Relaxed structures from a DFT study of interstitial H near the interface of Si4O5N2 on Si(001)

They can include metastable forms and reference structures, such as a clean host or a free molecule. Learned potentials proposed many of the starting structures, and made any amorphous part.

A periodic cell (H7N22O54Si154, charge +1), relaxed in r2SCAN:
237
Lattice="11.5491 0 0 0 11.5491 0 -0.5436 -0.5228 28.8671" pbc="T T T"
O 10.911 7.286 0.17
O 3.306 11.325 0.324
O 0.398 11.35 0.299
Si 10.305 11.417 0.506
Si 9.297 3.838 0.558
O 5.149 6.023 0.588
Si 4.946 11.254 0.632
Si 2.191 3.557 0.662
Si 4.571 7.534 0.653
Si 5.189 3.28 0.828
Si 9.468 7.446 1.013
Si 2.271 7.586 1.013
Si 1.847 11.35 1.12
Si 9.561 1.789 1.809
O 5.555 8.069 1.838
Si 5.471 5.234 2.033
Si 1.793 5.525 2.022
Si 9.554 9.579 1.962
Si 5.486 1.456 2.138
Si 1.837 1.824 2.235
Si 9.384 5.508 2.223
Si 5.536 9.66 2.286
Si 1.819 9.421 2.376
Si 7.585 1.719 3.26
Si 11.352 1.857 3.409
Si 7.392 5.598 3.409
Si 11.405 5.556 3.426
Si 7.618 9.65 3.388
Si 3.65 5.559 3.502
Si 11.34 9.453 3.512
Si 3.697 1.722 3.631
Si 3.689 9.564 3.736
Si 7.497 3.647 4.729
Si 7.5 7.605 4.696
Si 7.583 -0.068 4.815
Si 11.356 7.496 4.808
Si 11.363 11.446 4.778
Si 3.699 3.685 4.911
Si 11.379 3.701 4.855
Si 3.699 7.511 4.869
Si 3.641 11.444 5.049
Si 9.407 7.529 6.129
Si 9.478 -0.108 6.186
Si 1.746 3.681 6.231
Si 5.644 3.67 6.209
Si 9.415 3.698 6.155
Si 1.736 7.532 6.181
Si 5.642 7.553 6.177
Si 1.667 11.434 6.249
Si 5.659 11.424 6.216
Si 5.649 5.624 7.544
Si 9.42 5.627 7.531
Si 1.708 9.473 7.528
Si 5.619 9.479 7.544
Si 9.445 9.476 7.5
Si 1.725 1.78 7.606
Si 5.627 1.766 7.586
Si 9.456 1.792 7.562
Si 1.745 5.626 7.57
Si 3.681 1.754 8.913
Si 7.539 1.76 8.933
Si 3.699 5.632 8.906
Si 7.535 5.627 8.938
Si 11.354 5.63 8.916
Si 3.649 9.494 8.861
Si 7.541 9.488 8.899
Si 11.357 9.484 8.895
Si 11.365 1.78 8.95
Si 3.661 7.595 10.243
Si -0.175 -0.161 10.3
Si 3.662 -0.168 10.272
Si 7.528 -0.159 10.306
Si -0.174 3.697 10.286
Si 3.687 3.678 10.252
Si 7.526 3.681 10.266
Si -0.174 7.585 10.262
Si 7.536 7.58 10.265
Si 5.57 -0.159 11.646
Si 9.439 3.647 11.61
Si 1.772 3.662 11.626
Si 5.603 3.689 11.617
Si 1.747 7.558 11.642
Si 9.463 7.602 11.618
Si 5.588 7.657 11.59
Si 1.764 -0.17 11.672
Si 9.457 -0.152 11.671
Si 9.483 5.613 12.839
Si 5.549 5.699 12.836
Si 1.746 1.756 13.044
Si 5.57 1.76 12.999
Si 9.442 1.763 13.047
Si 1.758 5.59 12.955
Si 1.802 9.464 13.062
Si 5.624 9.52 13.086
Si 9.443 9.494 13.056
Si 7.521 5.778 14.043
Si -0.21 5.444 14.247
Si 3.704 5.68 14.289
Si -0.183 1.721 14.43
Si 7.48 1.735 14.374
Si 3.678 1.82 14.413
Si -0.159 9.415 14.374
Si 3.722 9.448 14.493
Si 7.555 9.615 14.501
Si 7.327 3.864 15.29
Si -0.128 7.373 15.522
Si 7.539 7.55 15.596
Si 3.625 3.812 15.724
Si -0.219 -0.241 15.783
Si 3.773 -0.11 15.772
Si -0.266 3.617 15.84
Si 3.753 7.48 15.855
Si 7.604 -0.019 16.035
Si 9.059 3.867 16.758
Si 5.62 4.454 16.802
Si 9.496 7.089 16.787
Si 1.759 0.118 16.931
Si 1.7 6.894 16.89
Si 1.724 4.414 17.02
Si 5.788 6.805 16.951
H 1.752 1.621 17.062
Si 5.582 -0.047 17.31
N 9.293 5.433 17.425
Si 9.636 -0.064 17.451
O 8.289 2.777 17.802
O 1.396 7.803 18.235
O 5.37 10.105 18.215
N 5.632 1.34 18.434
O 6.011 3.953 18.358
N 9.789 7.634 18.434
O 10.162 1.105 18.536
O 2.046 3.802 18.546
O 6.281 6.986 18.514
O 9.467 10.232 18.469
Si 6.882 2.607 18.616
H 0.885 1.829 18.657
Si 9.699 6.005 18.962
Si 1.884 -0.205 19.242
Si 9.382 8.935 19.431
O 11.131 5.435 19.483
N 3.553 -0.131 19.61
O 3.433 8.646 19.573
Si 4.454 9.912 19.561
N 0.961 1.623 19.665
Si 1.829 8.331 19.685
Si 4.525 1.305 19.791
Si 7.13 7.061 19.897
Si 10.755 1.339 20.026
Si 1.992 3.189 20.032
N 7.8 8.664 20.03
N 1.19 9.949 20.028
O 7.37 2.317 20.124
N 8.478 5.922 20.133
N 3.454 2.51 20.583
O 1.349 7.111 20.706
O 7.563 -0.294 20.826
Si 0.418 5.733 20.848
O 10.361 9.069 20.777
O 5.422 9.707 20.83
O 10.088 2.505 20.91
H 6.131 6.834 20.942
O 10.74 0.044 20.951
O 1.348 4.346 21.008
Si 7.029 9.744 21.094
Si -0.064 10.178 21.195
N 5.334 1.137 21.344
Si 7.02 1.183 21.252
Si 8.993 5.659 21.749
N 10.729 5.878 22.047
H 2.842 0.53 22.079
Si 3.855 1.593 22.093
O 8.591 4.172 22.242
Si 9.204 2.688 22.301
O 7.95 1.666 22.482
O 8.083 6.718 22.558
O 7.324 9.286 22.627
O 0.603 10.332 22.664
Si 7.221 7.83 23.343
O 5.633 7.448 23.373
O 3.936 2.036 23.65
O 10.157 2.457 23.566
Si 10.947 6.171 23.743
H 1.182 4.674 23.779
O 10.796 7.756 24.078
Si 1.019 10.88 24.172
H 7.059 4.387 24.342
N 0.851 5.467 24.314
O 3.219 8.103 24.343
O 2.522 -0.071 24.377
O 9.626 5.541 24.461
O 0.047 0.553 24.566
Si 4.7 7.524 24.699
Si 3.581 1.037 24.938
Si 10.494 1.668 24.941
N 7.83 7.755 24.938
N 0.872 9.489 25.142
N 7.095 4.959 25.174
Si 8.37 6.089 25.336
O 4.921 0.279 25.427
O 4.591 6.036 25.375
Si 10.898 8.76 25.36
O 9.786 9.924 25.434
O 9.22 0.928 25.606
Si 2.193 8.506 25.557
N 5.373 8.63 25.83
O 11.043 2.78 25.962
Si 1.341 5.551 25.974
N 7.272 10.561 26.03
O 3.021 1.954 26.14
Si 7.053 8.84 26.053
Si 5.719 5.152 26.175
O 1.801 7.079 26.218
Si 8.899 11.023 26.252
O 2.468 4.468 26.393
Si 5.935 -0.072 26.667
O 10.872 7.912 26.727
O 2.953 9.387 26.664
N 5.087 3.677 26.796
Si 3.395 3.292 27.024
N -0.006 5.252 27.011
N 8.86 6.156 26.956
Si 4.449 9.111 27.183
O 6.495 1.31 27.303
Si -0.395 3.608 27.344
O 6.284 6.045 27.418
Si 10.451 6.507 27.436
O 7.449 8.387 27.568
O 9.227 11.017 27.84
Si 6.072 2.76 27.934
N 5.098 10.548 27.887
Si 7.617 6.799 27.963
O 0.713 2.83 28.21
O 4.371 7.893 28.224
O 9.864 3.564 28.279
O 7.415 3.465 28.492
H 1.205 7.306 28.526
N 3.182 2.987 28.734

A periodic cell (H7N22O54Si154, charge +1), relaxed in r2SCAN:
237
Lattice="11.5491 0 0 0 11.5491 0 -0.5436 -0.5228 28.8671" pbc="T T T"
O 10.919 7.309 0.17
O 0.399 11.336 0.304
O 3.308 11.309 0.331
Si 10.306 11.415 0.507
Si 2.199 3.548 0.631
Si 9.308 3.846 0.574
O 5.147 6.021 0.586
Si 4.574 7.535 0.648
Si 4.952 11.251 0.628
Si 5.196 3.278 0.815
Si 9.474 7.45 1.011
Si 2.275 7.579 1.017
Si 1.849 11.338 1.124
Si 9.571 1.785 1.819
O 5.566 8.067 1.828
Si 5.468 5.23 2.03
Si 1.796 5.512 2.015
Si 9.556 9.576 1.973
Si 5.488 1.456 2.135
Si 1.841 1.819 2.224
Si 9.381 5.515 2.235
Si 5.541 9.655 2.286
Si 1.82 9.41 2.385
Si 7.588 1.706 3.265
Si 11.364 1.839 3.422
Si 11.409 5.543 3.43
Si 7.388 5.592 3.416
Si 7.618 9.638 3.398
Si 3.648 5.545 3.504
Si 11.344 9.439 3.525
Si 3.696 1.708 3.631
Si 3.694 9.548 3.741
Si 7.498 3.634 4.733
Si 7.498 7.592 4.709
Si 7.586 -0.081 4.826
Si 11.361 7.48 4.822
Si 11.376 11.425 4.804
Si 3.7 3.67 4.915
Si 11.384 3.686 4.865
Si 3.699 7.495 4.879
Si 3.644 11.428 5.057
Si 9.407 7.509 6.141
Si 1.751 3.66 6.245
Si 5.646 3.652 6.215
Si 9.415 3.679 6.163
Si 1.74 7.511 6.201
Si 5.641 7.533 6.191
Si 5.66 11.404 6.23
Si 9.48 11.418 6.203
Si 1.681 11.399 6.284
Si 9.418 5.604 7.543
Si 9.444 9.45 7.522
Si 5.629 1.748 7.596
Si 1.731 1.759 7.626
Si 9.456 1.773 7.574
Si 1.75 5.603 7.591
Si 5.651 5.601 7.557
Si 1.724 9.433 7.58
Si 5.622 9.456 7.562
Si 3.691 1.731 8.933
Si 7.538 1.736 8.948
Si 3.707 5.602 8.928
Si 11.351 5.603 8.929
Si 3.679 9.444 8.918
Si 11.349 9.448 8.928
Si 7.537 9.455 8.926
Si 11.364 1.756 8.964
Si 7.534 5.6 8.955
Si -0.186 -0.184 10.319
Si 7.519 -0.184 10.323
Si -0.176 3.672 10.301
Si 3.694 3.654 10.279
Si 7.524 3.655 10.286
Si -0.184 7.54 10.296
Si 3.709 7.529 10.314
Si 7.536 7.542 10.299
Si 3.665 11.358 10.293
Si 1.771 3.641 11.639
Si 9.436 3.618 11.628
Si 1.759 -0.189 11.679
Si 5.567 -0.2 11.674
Si 9.441 -0.182 11.693
Si 5.61 3.649 11.654
Si 1.754 7.534 11.651
Si 5.645 7.552 11.706
Si 9.447 7.553 11.664
Si 9.478 5.558 12.897
Si 5.543 1.728 13.027
Si 1.788 5.574 12.958
Si 5.644 5.569 13.008
Si 1.73 1.736 13.053
Si 9.424 1.742 13.066
Si 1.794 9.444 13.059
Si 5.61 9.477 13.116
Si 9.439 9.461 13.076
Si -0.179 5.466 14.239
Si 7.641 5.579 14.309
Si 3.704 5.652 14.339
Si -0.203 1.676 14.436
Si 7.46 1.652 14.402
Si 3.646 1.784 14.44
Si -0.154 9.423 14.383
Si 3.69 9.428 14.504
Si 7.543 9.562 14.505
Si -0.118 7.389 15.525
Si 7.166 3.632 15.587
Si 7.52 7.515 15.629
Si 3.501 3.782 15.746
Si -0.211 -0.253 15.815
Si 3.686 -0.146 15.79
Si -0.226 3.622 15.758
Si 3.71 7.475 15.882
Si 7.588 -0.09 16.045
Si 9.501 7.149 16.774
Si 5.405 4.489 16.881
Si 1.719 0.159 17.023
H 1.726 1.659 17.023
Si 5.741 6.825 16.983
Si 1.665 6.898 16.951
Si 1.654 4.398 17.072
O 7.984 3.026 17.203
Si 5.529 -0.076 17.254
Si 9.579 3.832 17.318
N 9.335 5.504 17.409
Si 9.638 -0.049 17.463
O 5.365 10.127 18.227
N 5.533 1.398 18.266
O 1.369 7.852 18.259
Si 6.771 2.621 18.429
O 5.915 3.994 18.421
N 9.772 7.715 18.409
O 10.154 1.157 18.494
O 1.922 3.722 18.545
O 6.26 6.97 18.532
O 9.415 10.277 18.492
H 9.932 3.479 18.69
Si 9.723 6.107 18.966
Si 1.819 -0.046 19.354
Si 9.35 8.977 19.447
O 11.168 5.568 19.459
N 3.542 -0.071 19.576
O 3.413 8.7 19.573
Si 4.417 9.976 19.564
Si 4.486 1.381 19.693
O 7.576 2.195 19.749
Si 1.808 8.398 19.714
N 1.013 1.495 19.916
Si 7.121 7.066 19.91
Si 10.839 1.343 19.999
Si 1.879 3.055 20.029
N 7.764 8.671 20.024
N 8.501 5.965 20.122
N 1.17 10.009 20.068
N 3.444 2.541 20.54
O 7.574 -0.312 20.732
O 1.387 7.138 20.723
Si 0.459 5.75 20.841
O 10.341 9.056 20.78
O 5.389 9.767 20.838
O 10.567 0.013 20.861
O 10.186 2.545 20.875
Si 7.117 1.214 21.023
O 1.301 4.316 20.971
H 6.132 6.812 20.957
Si 6.997 9.764 21.077
N 5.442 1.302 21.158
Si -0.129 10.227 21.186
Si 9.03 5.699 21.738
H 3.106 0.453 22.045
Si 3.97 1.634 22.016
N 10.759 5.913 22.038
Si 9.272 2.721 22.227
O 8.639 4.201 22.197
O 7.993 1.727 22.266
O 8.105 6.749 22.547
O 7.314 9.316 22.611
O 0.503 10.439 22.669
Si 7.235 7.858 23.331
O 5.65 7.462 23.367
O 4.034 2.052 23.589
O 10.13 2.447 23.551
Si 10.969 6.193 23.734
H 1.212 4.701 23.768
O 10.815 7.775 24.088
Si 1.003 10.941 24.162
O 2.513 -0.006 24.315
H 7.081 4.407 24.338
N 0.867 5.482 24.312
O 3.236 8.12 24.327
O 9.642 5.563 24.445
O 0.054 0.604 24.642
Si 4.712 7.536 24.688
Si 3.607 1.071 24.873
Si 10.467 1.702 24.948
N 7.844 7.779 24.927
N 0.887 9.529 25.115
N 7.117 4.98 25.169
Si 8.39 6.113 25.323
O 4.911 0.278 25.414
O 4.607 6.048 25.367
Si 10.917 8.793 25.356
O 9.796 9.951 25.434
Si 2.204 8.538 25.53
O 9.197 0.95 25.612
N 5.382 8.635 25.828
O 10.969 2.844 25.961
Si 1.357 5.58 25.97
Si 7.061 8.852 26.049
N 7.273 10.572 26.027
O 3.045 2.007 26.065
Si 5.739 5.168 26.167
O 1.806 7.115 26.2
Si 8.898 11.04 26.252
O 2.489 4.509 26.405
O 2.964 9.412 26.645
Si 5.928 -0.066 26.653
O 10.89 7.955 26.735
N 5.108 3.695 26.793
N 8.88 6.184 26.945
Si 3.413 3.31 26.997
N 0.012 5.288 27.013
Si 4.451 9.117 27.175
O 6.487 1.315 27.29
Si -0.396 3.648 27.346
O 6.3 6.055 27.419
Si 10.468 6.545 27.432
O 7.458 8.401 27.565
O 9.226 11.027 27.844
Si 6.087 2.768 27.925
N 5.101 10.552 27.884
Si 7.633 6.813 27.954
O 0.728 2.841 28.17
O 4.359 7.899 28.218
O 9.905 3.624 28.341
O 7.445 3.449 28.478
H 1.216 7.307 28.528
N 3.195 2.973 28.708

A periodic cell (H7N22O54Si154, charge +1), relaxed in r2SCAN:
237
Lattice="11.5491 0 0 0 11.5491 0 -0.5436 -0.5228 28.8671" pbc="T T T"
O 10.912 7.292 0.169
O 0.397 11.349 0.295
O 3.305 11.322 0.32
Si 10.303 11.418 0.495
Si 9.296 3.842 0.569
O 5.152 6.021 0.588
Si 4.574 7.532 0.649
Si 4.947 11.25 0.621
Si 2.194 3.555 0.654
Si 5.195 3.28 0.825
Si 9.467 7.447 1.007
Si 2.273 7.584 1.009
Si 1.847 11.349 1.115
Si 9.561 1.787 1.808
O 5.556 8.069 1.835
Si 5.471 5.233 2.033
Si 1.791 5.523 2.018
Si 9.552 9.581 1.957
Si 5.486 1.453 2.133
Si 1.837 1.823 2.23
Si 9.377 5.513 2.228
Si 5.535 9.661 2.281
Si 1.818 9.419 2.372
Si 7.584 1.718 3.259
Si 11.353 1.856 3.408
Si 7.388 5.602 3.414
Si 11.403 5.557 3.424
Si 7.616 9.651 3.385
Si 3.647 5.558 3.5
Si 11.339 9.453 3.508
Si 3.697 1.721 3.626
Si 3.688 9.563 3.733
Si 7.497 3.646 4.729
Si 7.498 7.608 4.698
Si 7.583 -0.068 4.814
Si 11.355 7.497 4.807
Si 11.363 11.445 4.779
Si 3.699 3.684 4.909
Si 11.379 3.7 4.856
Si 3.697 7.51 4.867
Si 3.641 11.444 5.046
Si 9.406 7.53 6.13
Si 9.477 -0.109 6.188
Si 1.747 3.68 6.232
Si 5.644 3.67 6.209
Si 9.414 3.698 6.158
Si 1.736 7.533 6.181
Si 5.64 7.553 6.176
Si 1.668 11.433 6.249
Si 5.657 11.424 6.216
Si 5.649 5.624 7.544
Si 9.419 5.628 7.534
Si 1.71 9.473 7.531
Si 5.619 9.477 7.543
Si 9.444 9.476 7.504
Si 1.727 1.778 7.609
Si 5.627 1.766 7.587
Si 9.455 1.791 7.566
Si 1.746 5.627 7.571
Si 3.684 1.753 8.917
Si 7.536 1.758 8.938
Si 3.7 5.633 8.908
Si 7.534 5.629 8.942
Si 11.355 5.631 8.918
Si 3.653 9.494 8.864
Si 7.537 9.487 8.902
Si 11.357 9.484 8.897
Si 11.366 1.778 8.952
Si 3.665 7.595 10.248
Si -0.174 -0.163 10.305
Si 3.673 -0.17 10.276
Si 7.523 -0.163 10.311
Si -0.172 3.696 10.285
Si 3.686 3.68 10.256
Si 7.521 3.682 10.27
Si -0.171 7.586 10.265
Si 7.531 7.581 10.273
Si 9.44 3.641 11.606
Si 1.772 3.661 11.63
Si 5.599 3.688 11.626
Si 1.751 7.561 11.646
Si 9.464 7.608 11.619
Si 5.586 7.663 11.607
Si 1.774 -0.175 11.666
Si 5.574 -0.16 11.667
Si 9.452 -0.159 11.673
Si 9.486 5.613 12.827
Si 5.535 5.699 12.846
Si 1.764 1.747 13.038
Si 5.568 1.765 13.018
Si 9.436 1.758 13.043
Si 1.762 5.591 12.96
Si 1.819 9.466 13.065
Si 5.622 9.52 13.117
Si 9.449 9.492 13.069
Si 7.524 5.774 14.029
Si -0.217 5.436 14.241
Si 3.695 5.677 14.316
Si -0.174 1.651 14.395
Si 7.484 1.736 14.391
Si 3.676 1.804 14.436
Si -0.139 9.435 14.374
Si 3.715 9.468 14.529
Si 7.567 9.627 14.525
Si 7.298 3.884 15.3
Si -0.093 7.385 15.503
Si 7.511 7.532 15.59
Si 3.602 3.801 15.742
Si -0.18 -0.252 15.818
Si 3.735 -0.099 15.828
Si -0.241 3.545 15.767
Si 3.726 7.483 15.877
Si 7.619 -0.005 16.064
Si 9.072 3.759 16.702
Si 9.512 7.21 16.747
Si 5.595 4.449 16.825
Si 1.685 6.884 16.95
Si 1.747 0.173 17.037
H 1.718 1.672 17.043
Si 5.76 6.801 16.96
Si 1.7 4.358 17.07
H 10.616 5.246 17.248
Si 5.579 -0.036 17.324
N 9.604 5.389 17.39
Si 9.675 -0.027 17.476
O 8.303 2.768 17.802
O 5.372 10.117 18.227
O 1.344 7.822 18.263
N 5.643 1.353 18.439
O 6.05 3.966 18.365
N 9.719 7.664 18.416
O 10.247 1.128 18.527
O 6.305 6.973 18.503
O 9.443 10.251 18.466
Si 6.89 2.598 18.628
O 1.964 3.709 18.559
Si 9.731 6.079 19.018
Si 1.841 -0.052 19.374
Si 9.352 8.976 19.449
O 11.167 5.517 19.479
O 3.412 8.67 19.546
N 3.557 -0.1 19.62
Si 4.424 9.945 19.561
Si 1.809 8.378 19.71
Si 4.534 1.325 19.808
Si 7.119 7.067 19.904
Si 10.864 1.326 20.041
N 1.041 1.489 19.962
Si 1.92 3.038 20.044
N 7.777 8.668 20.04
O 7.406 2.315 20.122
N 8.478 5.916 20.113
N 1.183 9.991 20.067
N 3.482 2.531 20.58
O 1.378 7.117 20.724
O 7.546 -0.305 20.819
O 10.362 9.03 20.763
O 5.392 9.703 20.832
O 10.59 -0.009 20.9
O 10.142 2.507 20.892
Si 0.469 5.72 20.864
H 6.119 6.81 20.936
O 1.322 4.299 20.982
Si 6.993 9.749 21.102
Si -0.108 10.2 21.194
Si 7.044 1.184 21.254
N 5.364 1.163 21.356
Si 9.009 5.643 21.747
N 10.743 5.875 22.038
H 2.894 0.531 22.092
Si 3.876 1.618 22.092
O 8.612 4.153 22.216
Si 9.254 2.673 22.27
O 8.002 1.649 22.467
O 8.086 6.714 22.527
O 7.304 9.277 22.628
O 0.528 10.384 22.678
Si 7.22 7.816 23.333
O 5.636 7.421 23.367
O 10.185 2.459 23.559
O 3.946 2.055 23.657
Si 10.952 6.162 23.737
H 1.151 4.632 23.794
O 10.803 7.744 24.085
Si 1.006 10.9 24.174
N 0.852 5.451 24.309
O 3.226 8.098 24.331
O 2.516 -0.062 24.367
H 7.073 4.362 24.353
O 9.621 5.533 24.441
O 0.057 0.569 24.631
Si 4.702 7.512 24.69
Si 3.58 1.042 24.926
Si 10.486 1.681 24.946
N 7.834 7.745 24.925
N 0.876 9.492 25.128
N 7.1 4.952 25.172
Si 8.375 6.081 25.329
O 4.916 0.274 25.421
O 4.592 6.029 25.376
Si 10.904 8.763 25.355
O 9.787 9.923 25.426
Si 2.196 8.508 25.539
O 9.203 0.931 25.591
N 5.377 8.62 25.82
O 10.995 2.803 25.976
Si 1.346 5.55 25.968
Si 7.058 8.834 26.04
N 7.271 10.556 26.021
O 3.024 1.951 26.141
Si 5.723 5.146 26.171
O 1.799 7.081 26.199
Si 8.897 11.025 26.239
O 2.473 4.47 26.395
Si 5.932 -0.078 26.655
O 10.876 7.925 26.731
O 2.958 9.381 26.653
N 5.092 3.673 26.795
N 8.87 6.156 26.948
Si 3.398 3.288 27.019
N 0.004 5.262 27.014
Si 4.452 9.103 27.172
O 6.492 1.301 27.3
Si -0.397 3.622 27.355
O 6.291 6.039 27.415
Si 10.459 6.517 27.433
O 7.456 8.383 27.555
O 9.228 11.023 27.829
Si 6.078 2.754 27.928
N 5.1 10.54 27.88
Si 7.623 6.797 27.953
O 0.722 2.83 28.197
O 4.373 7.888 28.218
O 9.889 3.6 28.327
O 7.43 3.451 28.476
H 1.21 7.306 28.521
N 3.188 2.986 28.733

A periodic cell (H7N22O54Si154, charge +1), relaxed in r2SCAN:
237
Lattice="11.5491 0 0 0 11.5491 0 -0.5436 -0.5228 28.8671" pbc="T T T"
O 10.906 7.295 0.165
O 0.392 11.348 0.298
O 3.299 11.321 0.322
Si 10.298 11.414 0.498
Si 9.291 3.841 0.571
O 5.146 6.021 0.589
Si 4.941 11.25 0.624
Si 2.19 3.554 0.655
Si 4.567 7.532 0.65
Si 5.191 3.28 0.827
Si 9.462 7.446 1.007
Si 2.267 7.584 1.011
Si 1.842 11.348 1.118
Si 9.556 1.785 1.809
O 5.55 8.069 1.835
Si 5.467 5.234 2.034
Si 1.786 5.523 2.019
Si 9.547 9.578 1.96
Si 5.481 1.453 2.134
Si 1.832 1.822 2.231
Si 9.372 5.513 2.229
Si 5.53 9.66 2.283
Si 1.813 9.418 2.375
Si 7.579 1.717 3.26
Si 11.348 1.855 3.409
Si 7.383 5.602 3.416
Si 11.398 5.555 3.425
Si 7.611 9.65 3.388
Si 3.643 5.557 3.501
Si 11.334 9.451 3.511
Si 3.692 1.72 3.628
Si 3.684 9.562 3.735
Si 7.491 3.646 4.73
Si 7.492 7.607 4.702
Si 7.578 -0.069 4.816
Si 11.35 7.495 4.81
Si 11.359 11.444 4.78
Si 3.694 3.683 4.91
Si 11.373 3.699 4.856
Si 3.693 7.509 4.87
Si 3.636 11.443 5.048
Si 9.402 7.529 6.133
Si 9.473 -0.11 6.189
Si 1.741 3.68 6.231
Si 5.639 3.669 6.211
Si 9.409 3.697 6.158
Si 1.731 7.53 6.183
Si 5.635 7.553 6.181
Si 5.653 11.424 6.217
Si 1.663 11.431 6.251
Si 5.644 5.623 7.548
Si 9.414 5.626 7.535
Si 1.706 9.471 7.532
Si 5.613 9.479 7.546
Si 9.44 9.475 7.505
Si 1.72 1.779 7.608
Si 5.621 1.765 7.588
Si 9.45 1.79 7.565
Si 1.741 5.624 7.574
Si 3.676 1.753 8.916
Si 7.532 1.758 8.937
Si 3.694 5.63 8.912
Si 7.529 5.628 8.944
Si 11.349 5.629 8.92
Si 3.647 9.493 8.867
Si 7.534 9.488 8.903
Si 11.353 9.482 8.899
Si 11.361 1.778 8.952
Si -0.176 -0.162 10.304
Si 3.657 -0.167 10.276
Si 7.521 -0.161 10.312
Si -0.178 3.694 10.289
Si 3.683 3.676 10.259
Si 7.518 3.68 10.271
Si -0.177 7.584 10.267
Si 3.66 7.593 10.25
Si 7.529 7.581 10.273
Si 9.433 3.644 11.611
Si 1.767 3.659 11.632
Si 5.598 3.685 11.629
Si 1.746 7.562 11.647
Si 9.459 7.607 11.622
Si 5.584 7.655 11.607
Si 1.762 -0.17 11.678
Si 5.562 -0.161 11.655
Si 9.454 -0.157 11.672
Si 9.478 5.614 12.835
Si 5.543 5.693 12.853
Si 5.558 1.755 13.014
Si 9.44 1.758 13.046
Si 1.763 5.591 12.954
Si 1.745 1.754 13.053
Si 1.802 9.466 13.071
Si 5.607 9.523 13.1
Si 9.448 9.496 13.067
Si 7.524 5.775 14.053
Si -0.211 5.462 14.233
Si 3.696 5.675 14.31
Si -0.191 1.705 14.431
Si 7.481 1.709 14.377
Si 3.67 1.809 14.436
Si -0.154 9.423 14.391
Si 3.709 9.454 14.519
Si 7.549 9.616 14.497
Si 7.315 3.841 15.286
Si -0.119 7.376 15.528
Si 7.532 7.558 15.597
Si 3.611 3.803 15.746
Si -0.18 -0.235 15.811
Si 3.725 -0.109 15.809
Si -0.221 3.623 15.803
Si 3.733 7.476 15.874
Si 7.597 -0.037 16.054
Si 9.12 3.955 16.654
Si 5.621 4.462 16.785
Si 9.497 7.132 16.783
Si 5.779 6.813 16.95
Si 1.687 6.886 16.931
Si 1.747 0.164 17.032
H 1.731 1.663 17.061
Si 1.714 4.384 17.073
Si 5.555 -0.058 17.313
N 9.287 5.466 17.401
Si 9.662 -0.102 17.453
O 8.369 2.781 17.864
O 1.36 7.839 18.235
O 5.349 10.107 18.226
H 9.098 2.156 18.28
O 6.087 3.972 18.335
N 5.608 1.346 18.432
N 9.781 7.645 18.433
O 6.275 6.971 18.51
O 9.513 10.235 18.507
O 10.075 1.175 18.559
Si 6.824 2.586 18.648
O 1.968 3.699 18.551
Si 9.697 6.016 18.952
Si 1.822 -0.086 19.363
O 11.119 5.425 19.456
Si 9.384 8.925 19.459
N 3.536 -0.124 19.626
O 3.402 8.648 19.575
Si 4.412 9.92 19.568
Si 1.794 8.353 19.699
Si 4.499 1.302 19.811
N 1.005 1.47 19.927
Si 7.125 7.054 19.893
Si 1.895 3.027 20.029
N 7.787 8.66 20.02
Si 10.843 1.312 20.07
O 7.41 2.276 20.103
N 8.475 5.915 20.119
N 1.166 9.968 20.065
N 3.448 2.505 20.578
O 1.342 7.079 20.682
O 7.542 -0.314 20.819
Si 0.423 5.684 20.825
O 10.359 9.004 20.803
O 5.398 9.695 20.826
O 10.575 -0.039 20.884
O 10.114 2.491 20.905
H 6.126 6.823 20.936
O 1.293 4.269 20.975
Si 7.002 9.729 21.088
Si -0.113 10.175 21.203
N 5.348 1.163 21.348
Si 7.028 1.162 21.262
Si 8.998 5.645 21.737
N 10.731 5.858 22.031
H 2.888 0.509 22.1
Si 3.857 1.607 22.095
O 8.594 4.153 22.218
Si 9.228 2.676 22.29
O 7.973 1.651 22.471
O 8.081 6.702 22.544
O 7.309 9.268 22.617
O 0.528 10.397 22.677
Si 7.217 7.811 23.333
O 5.63 7.426 23.368
O 10.165 2.449 23.568
O 3.935 2.051 23.656
Si 10.947 6.159 23.726
H 1.194 4.674 23.767
O 10.794 7.745 24.068
Si 1.001 10.9 24.181
H 7.059 4.376 24.342
N 0.847 5.456 24.309
O 3.218 8.095 24.332
O 2.51 -0.063 24.375
O 9.624 5.533 24.448
O 0.051 0.569 24.635
Si 4.696 7.512 24.691
Si 3.574 1.041 24.933
N 7.827 7.745 24.928
Si 10.477 1.676 24.957
N 0.868 9.487 25.125
N 7.096 4.951 25.171
Si 8.372 6.08 25.328
Si 10.894 8.757 25.343
O 4.912 0.275 25.421
O 4.588 6.027 25.373
O 9.781 9.921 25.421
Si 2.189 8.505 25.541
O 9.196 0.926 25.6
N 5.369 8.62 25.822
O 10.987 2.801 25.981
Si 1.34 5.549 25.967
Si 7.049 8.831 26.042
N 7.265 10.553 26.023
O 3.018 1.952 26.144
Si 5.719 5.145 26.171
O 1.796 7.08 26.206
Si 8.892 11.017 26.242
O 2.468 4.47 26.393
Si 5.927 -0.079 26.658
O 10.867 7.917 26.718
O 2.95 9.384 26.651
N 5.088 3.672 26.795
N 8.862 6.152 26.949
Si 3.394 3.291 27.021
N -0.002 5.261 27.013
Si 4.443 9.104 27.174
O 6.487 1.3 27.302
Si -0.401 3.623 27.358
O 6.283 6.037 27.416
Si 10.45 6.514 27.43
O 7.447 8.381 27.558
O 9.223 11.01 27.832
Si 6.074 2.754 27.929
N 5.092 10.54 27.88
Si 7.616 6.794 27.954
O 0.72 2.83 28.197
O 4.363 7.888 28.218
O 9.887 3.602 28.333
O 7.428 3.45 28.474
H 1.203 7.307 28.523
N 3.185 2.988 28.734
